Relaxed crystal structures

Sr2FeRuO6 (P21/c), relaxed in r2SCAN+U:
{"group": "P2_1/n", "cell": {"a": 5.578, "b": 5.541, "c": 7.817, "beta": 90}, "sites": [["Sr", "4e", 0.0015, 0.0045, 0.25], ["Fe", "2c", 0, 0.5, 0], ["Ru", "2b", 0.5, 0, 0], ["O", "4e", 0.2607, 0.2539, 0.0226], ["O", "4e", 0.2463, 0.7606, 0.0226], ["O", "4e", 0.9555, 0.4989, 0.253]]}

Ca2FeOsO6 (P21/c), relaxed in r2SCAN+U:
{"group": "P2_1/n", "cell": {"a": 5.372, "b": 5.528, "c": 7.665, "beta": 90.02}, "sites": [["Ca", "4e", 0.0128, 0.0534, 0.2493], ["Fe", "2c", 0, 0.5, 0], ["Os", "2b", 0.5, 0, 0], ["O", "4e", 0.3035, 0.2915, 0.0478], ["O", "4e", 0.2061, 0.7995, 0.0461], ["O", "4e", 0.9096, 0.4735, 0.2536]]}

Cd2FeOsO6 (P21/c), relaxed in r2SCAN+U:
{"group": "P2_1/n", "cell": {"a": 5.352, "b": 5.444, "c": 7.717, "beta": 90.09}, "sites": [["Cd", "4e", 0.0105, 0.0447, 0.2497], ["Fe", "2c", 0, 0.5, 0], ["Os", "2b", 0.5, 0, 0], ["O", "4e", 0.3065, 0.2949, 0.0546], ["O", "4e", 0.2038, 0.8021, 0.0521], ["O", "4e", 0.8989, 0.4631, 0.2553]]}

FeGaRh2O6 (R3), relaxed in r2SCAN+U:
{"group": "R3", "cell": {"a": 5.055, "c": 13.939}, "sites": [["Rh", "3a", 0, 0, 0.15], ["Rh", "3a", 0, 0, 0.3461], ["Fe", "3a", 0, 0, 0.6451], ["Ga", "3a", 0, 0, 0.8484], ["O", "9b", 0.3151, 0.007, 0.2466], ["O", "9b", 0.7007, 0.0003, 0.7491]]}

Sr2BiFeO6 (C2/m), relaxed in r2SCAN+U:
{"group": "C2/m", "cell": {"a": 9.888, "b": 5.707, "c": 5.767, "beta": 125.45}, "sites": [["Sr", "4i", 0.2488, 0, 0.7416], ["Bi", "2a", 0, 0, 0], ["Fe", "2d", 0, 0.5, 0.5], ["O", "4i", 0.2556, 0, 0.1831], ["O", "8j", 0.0396, 0.2551, 0.2952]]}

Sr2BiFeO6 (Cmc21), relaxed in r2SCAN+U:
{"group": "Cmc2_1", "cell": {"a": 9.341, "b": 12.177, "c": 5.74}, "sites": [["Sr", "8b", 0.3046, 0.1098, 0.75], ["Bi", "4a", 0, 0.0842, 0.2377], ["Fe", "4a", 0, 0.6788, 0.2925], ["O", "8b", 0.1439, -0.0044, -0.0059], ["O", "4a", 0, 0.5537, 0.4427], ["O", "4a", 0, 0.6971, -0.0074], ["O", "8b", 0.3526, 0.2389, 0.4065]]}
